Relaxed structures from a DFT study of an ordered alloy with Mn on 1 of 8 Al sites in AlN (P63mc); wurtzite structure, neutral Al7MnN8 cell of symmetry P3m1, in shear on (10-10) along [-12-10]

They can include metastable forms, forms that only their symmetry keeps from distorting, and reference structures, such as a clean host or a free molecule. Many lattices were held, and may come from another functional.

The crystal with its guest (Al7MnN8, net moment 4 μB), relaxed in r2SCAN with the lattice free:
{"group": "P3m1", "cell": {"a": 6.264, "c": 4.975}, "sites": [["Al", "1c", "2/3", "1/3", 0.5021], ["Al", "3d", 0.1648, 0.3297, 0.5031], ["Al", "3d", 0.3347, 0.1674, 0.0009], ["Mn", "1b", "1/3", "2/3", 0.013], ["N", "1b", "1/3", "2/3", 0.6059], ["N", "1c", "2/3", "1/3", 0.1202], ["N", "3d", 0.1593, 0.3185, 0.123], ["N", "3d", 0.3345, 0.1673, 0.6206]]}

The crystal with its guest (7 Al, 1 Mn and 8 N atoms, net moment 4 μB), relaxed in r2SCAN with its shear strain held at 1.4% and its other strains free:
16
Lattice="0.0095 4.9744 0 -3.0543 -0.0034 5.4283 3.2062 -0.0034 5.4283" pbc="T T T"
Al 0.014 2.467 1.817
N -0.038 4.358 1.845
N 0.065 1.885 3.619
Al 0.066 4.967 3.621
N -1.51 4.362 4.443
Al -1.502 2.469 4.503
Al 1.628 2.474 4.525
N 1.625 4.374 4.526
N 1.666 1.883 6.327
N -1.458 1.956 6.33
Mn -1.455 4.905 6.33
Al 1.664 4.965 6.327
Al 0.123 2.47 7.251
N 0.174 4.361 7.286
N 0.129 1.883 9.052
Al 0.128 4.965 9.052

The crystal with its guest (7 Al, 1 Mn and 8 N atoms, net moment 4 μB), relaxed in r2SCAN with its shear strain held at 3.5% and its other strains free:
16
Lattice="0.0218 4.972 0 -2.9339 -0.0134 5.4391 3.3136 -0.0134 5.4391" pbc="T T T"
Al 0.061 2.458 1.817
N 0.011 4.347 1.845
N 0.154 1.878 3.62
Al 0.154 4.957 3.624
Al -1.405 2.461 4.511
Al 1.718 2.464 4.537
N -1.424 4.356 4.453
N 1.71 4.365 4.542
N -1.296 1.944 6.333
N 1.812 1.871 6.339
Mn -1.287 4.887 6.333
Al 1.81 4.95 6.343
Al 0.279 2.457 7.271
N 0.327 4.349 7.315
N 0.33 1.867 9.069
Al 0.326 4.948 9.074

The crystal with its guest (7 Al, 1 Mn and 8 N atoms, net moment 4 μB), relaxed in r2SCAN with its shear strain held at 7% and its other strains free:
16
Lattice="0.0326 4.9684 0 -2.7299 -0.0236 5.4583 3.4894 -0.0236 5.4583" pbc="T T T"
Al 0.132 2.448 1.819
N 0.079 4.336 1.85
N 0.3 1.871 3.62
Al 0.293 4.946 3.63
Al -1.244 2.452 4.526
N -1.281 4.351 4.476
Al 1.863 2.454 4.559
N 1.842 4.354 4.572
N -1.035 1.932 6.34
Mn -1.02 4.864 6.34
N 2.05 1.857 6.357
Al 2.042 4.933 6.372
Al 0.533 2.441 7.303
N 0.57 4.334 7.36
Al 0.616 -0.038 9.111
N 0.662 1.85 9.098

The crystal with its guest (7 Al, 1 Mn and 8 N atoms, net moment 4 μB), relaxed in r2SCAN with its shear strain held at 10.5% and its other strains free:
16
Lattice="0.0363 4.9618 0 -2.521 -0.0303 5.4827 3.6602 -0.0303 5.4827" pbc="T T T"
Al 0.201 2.44 1.824
N 0.14 4.326 1.862
N 0.443 1.865 3.62
Al 0.425 4.934 3.637
Al -1.084 2.442 4.547
N -1.139 4.344 4.506
Al 2.001 2.444 4.587
N 1.965 4.345 4.611
N -0.774 1.924 6.35
N 2.284 1.848 6.379
Mn -0.76 4.842 6.352
Al 2.266 4.917 6.405
Al 0.782 2.429 7.341
N 0.807 4.323 7.413
N 0.992 1.838 9.132
Al 0.93 -0.048 9.157

The crystal with its guest (7 Al, 1 Mn and 8 N atoms, net moment 4 μB), relaxed in r2SCAN with its shear strain held at 14% and its other strains free:
16
Lattice="0.0384 4.9521 0 -2.3067 -0.0324 5.5118 3.8256 -0.0324 5.5118" pbc="T T T"
Al 0.268 2.431 1.832
N 0.201 4.317 1.876
N 0.585 1.861 3.621
Al 0.555 4.922 3.646
N -0.994 4.338 4.543
Al -0.922 2.435 4.572
Al 2.135 2.435 4.621
N 2.082 4.337 4.659
N 2.515 1.843 6.405
N -0.513 1.922 6.361
Mn -0.5 4.821 6.367
Al 2.486 4.904 6.443
Al 1.031 2.419 7.388
N 1.043 4.314 7.473
Al 1.243 -0.051 9.209
N 1.32 1.832 9.172

The crystal with its guest (7 Al, 1 Mn and 8 N atoms, net moment 4 μB), relaxed in r2SCAN with its shear strain held at 17.5% and its other strains free:
16
Lattice="0.0361 4.938 0 -2.0878 -0.0282 5.5426 3.9865 -0.0282 5.5426" pbc="T T T"
Al 0.335 2.424 1.839
N 0.262 4.31 1.891
N 0.725 1.861 3.619
Al 0.679 4.91 3.65
Al -0.762 2.428 4.6
N -0.851 4.331 4.581
Al 2.258 2.429 4.662
N 2.188 4.333 4.715
N 2.744 1.845 6.432
N -0.248 1.929 6.372
Mn -0.236 4.794 6.377
Al 2.705 4.894 6.483
Al 1.277 2.414 7.44
N 1.277 4.31 7.54
N 1.644 1.838 9.216
Al 1.554 -0.043 9.265

The crystal with its guest (7 Al, 1 Mn and 8 N atoms, net moment 4 μB), relaxed in r2SCAN with its shear strain held at 24.5% and its other strains free:
16
Lattice="0.0081 4.9266 0 -1.6165 -0.0081 5.5811 4.2747 -0.0081 5.5811" pbc="T T T"
Al 0.52 2.434 1.8
N 0.447 4.326 1.853
N 0.956 1.874 3.547
Al 0.881 4.918 3.584
Al -0.482 2.431 4.608
N -0.583 4.332 4.603
Al 2.355 2.407 4.821
N 2.281 4.364 4.876
N 0.376 2.015 6.294
Mn 0.385 4.709 6.289
N 3.209 1.87 6.504
Al 3.152 4.912 6.572
Al 1.776 2.427 7.571
N 1.756 4.325 7.673
N 2.195 1.871 9.327
Al 2.125 0 9.377

The crystal with its guest (7 Al, 1 Mn and 8 N atoms, net moment 4 μB), relaxed in r2SCAN with its shear strain held at 22.75% and its other strains free:
16
Lattice="0.0173 4.9182 0 -1.7441 -0.0159 5.5796 4.2124 -0.0159 5.5796" pbc="T T T"
Al 0.451 2.421 1.83
N 0.376 4.311 1.886
N 0.913 1.867 3.588
Al 0.841 4.9 3.624
Al -0.54 2.421 4.626
N -0.648 4.323 4.617
Al 2.382 2.416 4.752
N 2.288 4.339 4.824
Mn 0.2 4.733 6.343
N 0.18 1.966 6.35
N 3.085 1.858 6.478
Al 3.033 4.889 6.548
Al 1.643 2.413 7.528
N 1.628 4.31 7.642
N 2.089 1.855 9.288
Al 1.998 -0.018 9.35

The crystal with its guest (7 Al, 1 Mn and 8 N atoms, net moment 4 μB), relaxed in r2SCAN with its shear strain held at 21.88% and its other strains free:
16
Lattice="0.0226 4.9188 0 -1.8048 -0.0192 5.5748 4.1787 -0.0192 5.5748" pbc="T T T"
Al 0.425 2.418 1.836
N 0.351 4.307 1.893
N 0.886 1.865 3.598
Al 0.818 4.897 3.635
Al -0.572 2.42 4.626
N -0.68 4.323 4.615
Al 2.376 2.418 4.728
N 2.283 4.334 4.8
N 0.1 1.954 6.363
Mn 0.118 4.745 6.359
N 3.027 1.853 6.466
Al 2.978 4.884 6.536
Al 1.582 2.41 7.51
N 1.569 4.307 7.623
Al 1.93 -0.026 9.335
N 2.026 1.85 9.274

The crystal with its guest (7 Al, 1 Mn and 8 N atoms, net moment 4 μB), relaxed in r2SCAN with its shear strain held at 21% and its other strains free:
16
Lattice="0.0241 4.9224 0 -1.8623 -0.0212 5.5703 4.1408 -0.0212 5.5703" pbc="T T T"
Al 0.406 2.419 1.839
N 0.329 4.307 1.895
N 0.855 1.864 3.606
Al 0.79 4.899 3.641
Al -0.61 2.422 4.623
N -0.715 4.324 4.61
Al 2.356 2.42 4.714
N 2.266 4.333 4.782
N 0.027 1.947 6.369
Mn 0.042 4.755 6.367
N 2.97 1.851 6.461
Al 2.919 4.886 6.526
Al 1.52 2.411 7.497
N 1.508 4.307 7.609
Al 1.856 -0.03 9.323
N 1.95 1.847 9.263

The crystal with its guest (Al7MnN8, net moment 4 μB), relaxed in PBEsol with the lattice free:
{"group": "P3m1", "cell": {"a": 6.269, "c": 4.977}, "sites": [["Al", "1c", "2/3", "1/3", 0.502], ["Al", "3d", 0.1654, 0.3307, 0.5037], ["Al", "3d", 0.3351, 0.1675, 0.0008], ["Mn", "1b", "1/3", "2/3", 0.0124], ["N", "1b", "1/3", "2/3", 0.6121], ["N", "1c", "2/3", "1/3", 0.1199], ["N", "3d", 0.1611, 0.3222, 0.1217], ["N", "3d", 0.3344, 0.1672, 0.6197]]}

The crystal with its guest (7 Al, 1 Mn and 8 N atoms, net moment 4 μB), relaxed in PBEsol with its shear strain held at 1.4% and its other strains free:
16
Lattice="0.0055 4.9768 0 -3.0573 -0.0011 5.4307 3.2094 -0.0011 5.4307" pbc="T T T"
Al 0.016 2.467 1.815
N -0.026 4.369 1.837
N 0.064 1.892 3.621
Al 0.064 4.972 3.624
Al -1.505 2.469 4.511
Al 1.629 2.478 4.526
N -1.512 4.37 4.465
N 1.624 4.38 4.526
N -1.464 1.929 6.335
N 1.666 1.892 6.33
Mn -1.464 4.913 6.335
Al 1.662 4.971 6.327
Al 0.116 2.47 7.25
N 0.153 4.371 7.276
N 0.129 1.891 9.055
Al 0.124 4.971 9.057

The crystal with its guest (7 Al, 1 Mn and 8 N atoms, net moment 4 μB), relaxed in PBEsol with its shear strain held at 3.5% and its other strains free:
16
Lattice="0.0144 4.9741 0 -2.9391 -0.0055 5.4384 3.3191 -0.0055 5.4384" pbc="T T T"
Al 0.058 2.461 1.815
N 0.015 4.361 1.836
N 0.152 1.889 3.622
Al 0.151 4.965 3.627
Al -1.41 2.465 4.517
Al 1.719 2.473 4.535
N -1.427 4.368 4.472
N 1.71 4.374 4.538
N -1.306 1.923 6.338
N 1.812 1.885 6.338
Mn -1.306 4.904 6.339
Al 1.805 4.962 6.338
Al 0.27 2.465 7.264
N 0.304 4.366 7.297
N 0.331 1.884 9.068
Al 0.322 4.962 9.071

The crystal with its guest (7 Al, 1 Mn and 8 N atoms, net moment 4 μB), relaxed in PBEsol with its shear strain held at 7% and its other strains free:
16
Lattice="0.0247 4.9672 0 -2.7351 -0.0158 5.4611 3.4951 -0.0158 5.4611" pbc="T T T"
Al 0.128 2.448 1.82
N 0.081 4.348 1.844
N 0.298 1.881 3.624
Al 0.29 4.951 3.637
Al -1.25 2.454 4.535
N -1.285 4.359 4.496
Al 1.864 2.46 4.56
N 1.843 4.362 4.57
N -1.045 1.908 6.349
N 2.05 1.871 6.36
Mn -1.043 4.879 6.353
Al 2.036 4.941 6.368
Al 0.523 2.448 7.301
N 0.548 4.349 7.348
N 0.664 1.866 9.101
Al 0.647 4.94 9.113

The crystal with its guest (7 Al, 1 Mn and 8 N atoms, net moment 4 μB), relaxed in PBEsol with its shear strain held at 10.5% and its other strains free:
16
Lattice="0.0292 4.9584 0 -2.5254 -0.0221 5.4887 3.6655 -0.0221 5.4887" pbc="T T T"
Al 0.195 2.438 1.828
N 0.141 4.336 1.858
N 0.443 1.875 3.628
Al 0.425 4.936 3.647
N -1.142 4.352 4.529
Al -1.088 2.445 4.559
Al 2.003 2.449 4.59
N 1.969 4.351 4.612
N -0.785 1.9 6.362
N 2.284 1.862 6.384
Mn -0.784 4.855 6.37
Al 2.26 4.923 6.404
Al 0.773 2.435 7.345
N 0.785 4.336 7.405
N 0.996 1.854 9.139
Al 0.938 -0.037 9.161

The crystal with its guest (7 Al, 1 Mn and 8 N atoms, net moment 4 μB), relaxed in PBEsol with its shear strain held at 14% and its other strains free:
16
Lattice="0.0315 4.9459 0 -2.3106 -0.026 5.5207 3.8307 -0.026 5.5207" pbc="T T T"
Al 0.261 2.427 1.837
N 0.199 4.324 1.877
N 0.588 1.87 3.629
Al 0.556 4.919 3.659
Al -0.926 2.434 4.587
Al 2.137 2.437 4.626
N -0.997 4.343 4.569
N 2.087 4.339 4.661
N -0.522 1.896 6.376
N 2.516 1.854 6.411
Mn -0.525 4.83 6.389
Al 2.48 4.903 6.444
Al 1.022 2.421 7.396
N 1.02 4.323 7.471
Al 1.253 -0.044 9.217
N 1.327 1.845 9.182

The crystal with its guest (7 Al, 1 Mn and 8 N atoms, net moment 4 μB), relaxed in PBEsol with its shear strain held at 17.5% and its other strains free:
16
Lattice="0.0294 4.9288 0 -2.0916 -0.025 5.5535 3.9917 -0.025 5.5535" pbc="T T T"
Al 0.325 2.416 1.846
N 0.256 4.312 1.895
N 0.729 1.867 3.628
Al 0.683 4.901 3.668
Al -0.765 2.424 4.617
N -0.853 4.332 4.612
Al 2.262 2.426 4.667
N 2.196 4.329 4.716
N -0.258 1.896 6.389
N 2.745 1.851 6.437
Mn -0.265 4.803 6.405
Al 2.697 4.885 6.484
Al 1.269 2.411 7.45
N 1.253 4.313 7.541
N 1.653 1.843 9.227
Al 1.597 4.886 9.275

The crystal with its guest (7 Al, 1 Mn and 8 N atoms, net moment 4 μB), relaxed in PBEsol with its shear strain held at 21% and its other strains free:
16
Lattice="0.0231 4.9072 0 -1.867 -0.0189 5.5842 4.1471 -0.0189 5.5842" pbc="T T T"
Al 0.395 2.405 1.851
N 0.32 4.302 1.906
N 0.865 1.868 3.619
Al 0.804 4.88 3.664
Al -0.61 2.412 4.644
N -0.711 4.321 4.648
Al 2.368 2.413 4.718
N 2.287 4.323 4.782
N 0.016 1.907 6.391
Mn 0.01 4.767 6.405
N 2.973 1.856 6.467
Al 2.915 4.868 6.525
Al 1.512 2.403 7.509
N 1.485 4.306 7.611
N 1.967 1.85 9.274
Al 1.898 4.874 9.333

The crystal with its guest (7 Al, 1 Mn and 8 N atoms, net moment 4 μB), relaxed in PBEsol with its shear strain held at 24.5% and its other strains free:
16
Lattice="0.0102 4.8975 0 -1.6251 -0.0079 5.5997 4.2852 -0.0079 5.5997" pbc="T T T"
Al 0.506 2.412 1.815
N 0.437 4.309 1.867
N 0.975 1.874 3.567
Al 0.902 4.879 3.61
Al -0.477 2.411 4.636
N -0.578 4.318 4.646
Al 2.383 2.394 4.821
N 2.304 4.338 4.882
N 0.357 1.957 6.326
Mn 0.356 4.716 6.33
N 3.21 1.869 6.51
Al 3.149 4.874 6.576
Al 1.764 2.406 7.587
N 1.731 4.311 7.684
N 2.22 1.867 9.343
Al 2.143 -0.009 9.396

The crystal with its guest (7 Al, 1 Mn and 8 N atoms, net moment 4 μB), relaxed in PBEsol with its shear strain held at 22.75% and its other strains free:
16
Lattice="0.0165 4.897 0 -1.7507 -0.0156 5.5964 4.2208 -0.0156 5.5964" pbc="T T T"
Al 0.438 2.403 1.845
N 0.363 4.3 1.899
N 0.926 1.869 3.605
Al 0.856 4.872 3.648
Al -0.539 2.407 4.651
N -0.644 4.316 4.658
Al 2.401 2.404 4.756
N 2.311 4.322 4.823
N 0.167 1.919 6.378
Mn 0.165 4.741 6.387
N 3.088 1.858 6.484
Al 3.026 4.861 6.548
Al 1.634 2.398 7.544
N 1.604 4.303 7.65
N 2.11 1.854 9.303
Al 2.019 -0.026 9.365

The crystal with its guest (7 Al, 1 Mn and 8 N atoms, net moment 4 μB), relaxed in PBEsol with its shear strain held at 21.88% and its other strains free:
16
Lattice="0.0206 4.9015 0 -1.8098 -0.0169 5.5903 4.1855 -0.0169 5.5903" pbc="T T T"
Al 0.415 2.404 1.849
N 0.34 4.301 1.905
N 0.898 1.868 3.613
Al 0.832 4.875 3.659
Al -0.573 2.409 4.648
Al 2.389 2.409 4.734
N -0.677 4.318 4.654
N 2.304 4.322 4.801
N 0.089 1.912 6.386
Mn 0.084 4.755 6.398
N 3.031 1.858 6.474
Al 2.972 4.865 6.536
Al 1.573 2.401 7.525
N 1.544 4.304 7.629
N 2.042 1.852 9.286
Al 1.97 4.872 9.347

The crystal with its guest (7 Al, 1 Mn and 8 N atoms, net moment 4 μB), relaxed in PBEsol with its shear strain held at 20% and its other strains free:
16
Lattice="0.0243 4.914 0 -1.932 -0.0214 5.5757 4.1035 -0.0214 5.5757" pbc="T T T"
Al 0.374 2.408 1.85
N 0.301 4.305 1.903
N 0.827 1.867 3.622
Al 0.769 4.886 3.667
Al -0.654 2.416 4.636
N -0.753 4.324 4.637
Al 2.34 2.417 4.703
N 2.262 4.324 4.763
N -0.063 1.903 6.391
Mn -0.071 4.777 6.406
N 2.908 1.854 6.459
Al 2.851 4.873 6.514
Al 1.442 2.405 7.492
N 1.418 4.307 7.591
N 1.878 1.847 9.26
Al 1.812 4.877 9.317

The crystal with its guest (Al7MnN8, net moment 4 μB), relaxed in RPBE with the lattice free:
{"group": "P3m1", "cell": {"a": 6.339, "c": 5.049}, "sites": [["Al", "1b", "1/3", "2/3", 0.5018], ["Al", "3d", 0.0015, 0.5007, 0.0006], ["Al", "3d", 0.3365, 0.1683, 0.503], ["Mn", "1a", 0, 0, 0.0124], ["N", "1a", 0, 0, 0.6077], ["N", "1b", "1/3", "2/3", 0.1204], ["N", "3d", 0.0011, 0.5006, 0.6207], ["N", "3d", 0.3468, 0.1734, 0.123]]}

The crystal with its guest (7 Al, 1 Mn and 8 N atoms, net moment 4 μB), relaxed in RPBE with its shear strain held at 1.4% and its other strains free:
16
Lattice="0.0053 5.0485 0 -3.0918 -0.0011 5.4917 3.2455 -0.0011 5.4917" pbc="T T T"
Al 0.013 2.506 1.837
N -0.038 4.425 1.864
N 0.064 1.914 3.662
Al 0.064 5.045 3.664
N -1.53 4.427 4.502
Al -1.522 2.508 4.559
Al 1.648 2.514 4.577
N 1.643 4.44 4.577
N 1.684 1.914 6.401
N -1.48 1.979 6.406
Mn -1.481 4.984 6.406
Al 1.68 5.044 6.399
Al 0.12 2.509 7.333
N 0.166 4.428 7.365
N 0.13 1.913 9.157
Al 0.126 5.044 9.158

The crystal with its guest (7 Al, 1 Mn and 8 N atoms, net moment 4 μB), relaxed in RPBE with its shear strain held at 3.5% and its other strains free:
16
Lattice="0.0144 5.046 0 -2.9723 -0.0057 5.4992 3.3566 -0.0057 5.4992" pbc="T T T"
Al 0.057 2.5 1.837
N 0.005 4.418 1.863
N 0.153 1.911 3.662
Al 0.15 5.039 3.667
N -1.444 4.424 4.509
Al -1.425 2.504 4.564
Al 1.74 2.509 4.585
N 1.729 4.435 4.588
N 1.832 1.908 6.408
N -1.322 1.973 6.409
Mn -1.321 4.974 6.41
Al 1.824 5.035 6.41
Al 0.277 2.504 7.347
N 0.319 4.422 7.386
N 0.333 1.906 9.169
Al 0.326 5.035 9.172

The crystal with its guest (7 Al, 1 Mn and 8 N atoms, net moment 4 μB), relaxed in RPBE with its shear strain held at 7% and its other strains free:
16
Lattice="0.0241 5.0401 0 -2.7666 -0.0155 5.5207 3.5352 -0.0155 5.5207" pbc="T T T"
Al 0.128 2.488 1.841
N 0.072 4.406 1.869
N 0.3 1.904 3.665
Al 0.29 5.026 3.676
N -1.302 4.418 4.532
Al -1.263 2.494 4.582
Al 1.887 2.498 4.609
N 1.864 4.423 4.62
N 2.072 1.894 6.43
N -1.059 1.958 6.419
Mn -1.055 4.95 6.421
Al 2.057 5.017 6.439
Al 0.533 2.489 7.382
N 0.566 4.407 7.435
Al 0.629 -0.025 9.211
N 0.67 1.89 9.201

The crystal with its guest (7 Al, 1 Mn and 8 N atoms, net moment 4 μB), relaxed in RPBE with its shear strain held at 10.5% and its other strains free:
16
Lattice="0.0288 5.0332 0 -2.5554 -0.0221 5.5469 3.7083 -0.0221 5.5469" pbc="T T T"
Al 0.197 2.479 1.848
N 0.134 4.396 1.883
N 0.446 1.898 3.667
Al 0.425 5.014 3.686
Al -1.1 2.486 4.603
Al 2.03 2.488 4.637
N -1.157 4.411 4.564
N 1.991 4.413 4.659
N -0.797 1.952 6.431
Mn -0.794 4.928 6.436
N 2.309 1.884 6.453
Al 2.283 5 6.474
Al 0.788 2.476 7.423
N 0.807 4.394 7.49
N 1.005 1.877 9.237
Al 0.947 -0.036 9.258

The crystal with its guest (7 Al, 1 Mn and 8 N atoms, net moment 4 μB), relaxed in RPBE with its shear strain held at 14% and its other strains free:
16
Lattice="0.0313 5.0232 0 -2.3391 -0.0257 5.5774 3.8763 -0.0257 5.5774" pbc="T T T"
Al 0.264 2.47 1.856
N 0.194 4.385 1.9
N 0.591 1.893 3.668
Al 0.557 5 3.697
Al -0.935 2.477 4.63
N -1.011 4.403 4.602
Al 2.166 2.479 4.671
N 2.113 4.404 4.708
N -0.533 1.947 6.445
N 2.543 1.878 6.478
Mn -0.533 4.904 6.454
Al 2.505 4.985 6.513
Al 1.04 2.465 7.471
N 1.046 4.383 7.554
Al 1.265 -0.041 9.312
N 1.339 1.869 9.279

The crystal with its guest (7 Al, 1 Mn and 8 N atoms, net moment 4 μB), relaxed in RPBE with its shear strain held at 17.5% and its other strains free:
16
Lattice="0.0301 5.0103 0 -2.1187 -0.0252 5.6083 4.0402 -0.0252 5.6083" pbc="T T T"
Al 0.331 2.462 1.864
N 0.253 4.376 1.917
N 0.733 1.891 3.667
Al 0.685 4.987 3.705
N -0.865 4.395 4.642
Al -0.772 2.468 4.658
Al 2.296 2.471 4.709
N 2.225 4.396 4.76
N -0.267 1.948 6.457
N 2.775 1.875 6.504
Mn -0.271 4.88 6.469
Al 2.725 4.971 6.552
Al 1.29 2.457 7.522
N 1.283 4.375 7.62
N 1.669 1.867 9.32
Al 1.582 -0.039 9.368

The crystal with its guest (7 Al, 1 Mn and 8 N atoms, net moment 4 μB), relaxed in RPBE with its shear strain held at 24.5% and its other strains free:
16
Lattice="0.0129 4.9836 0 -1.6556 -0.0115 5.6568 4.3457 -0.0115 5.6568" pbc="T T T"
Al 0.491 2.457 1.853
N 0.409 4.374 1.912
N 0.989 1.896 3.625
Al 0.911 4.97 3.669
Al -0.471 2.458 4.692
N -0.584 4.383 4.691
Al 2.467 2.449 4.83
N 2.373 4.4 4.901
N 0.317 1.993 6.424
Mn 0.319 4.804 6.426
N 3.241 1.889 6.563
Al 3.176 4.962 6.634
Al 1.789 2.452 7.64
N 1.764 4.372 7.753
N 2.273 1.886 9.415
Al 2.185 -0.012 9.478

The crystal with its guest (7 Al, 1 Mn and 8 N atoms, net moment 4 μB), relaxed in RPBE with its shear strain held at 22.75% and its other strains free:
16
Lattice="0.0202 4.9865 0 -1.7768 -0.0165 5.6492 4.2748 -0.0165 5.6492" pbc="T T T"
Al 0.439 2.453 1.866
N 0.357 4.369 1.927
N 0.934 1.893 3.647
Al 0.863 4.968 3.692
Al -0.538 2.458 4.693
N -0.651 4.384 4.689
Al 2.45 2.456 4.785
N 2.357 4.392 4.857
N 3.121 1.882 6.544
N 0.153 1.969 6.452
Mn 0.153 4.828 6.457
Al 3.06 4.957 6.612
Al 1.663 2.45 7.607
N 1.641 4.369 7.72
Al 2.044 -0.023 9.45
N 2.14 1.878 9.388

The crystal with its guest (7 Al, 1 Mn and 8 N atoms, net moment 4 μB), relaxed in RPBE with its shear strain held at 21% and its other strains free:
16
Lattice="0.0237 4.9943 0 -1.8927 -0.0205 5.6375 4.1985 -0.0205 5.6375" pbc="T T T"
Al 0.4 2.455 1.869
N 0.317 4.37 1.928
N 0.87 1.891 3.658
Al 0.805 4.974 3.703
Al -0.614 2.461 4.684
N -0.722 4.387 4.677
Al 2.408 2.461 4.756
N 2.32 4.391 4.821
N 3.005 1.878 6.531
N 0.007 1.958 6.459
Mn 0.004 4.847 6.47
Al 2.945 4.96 6.592
Al 1.538 2.451 7.577
N 1.519 4.37 7.688
Al 1.894 -0.031 9.423
N 1.988 1.872 9.364
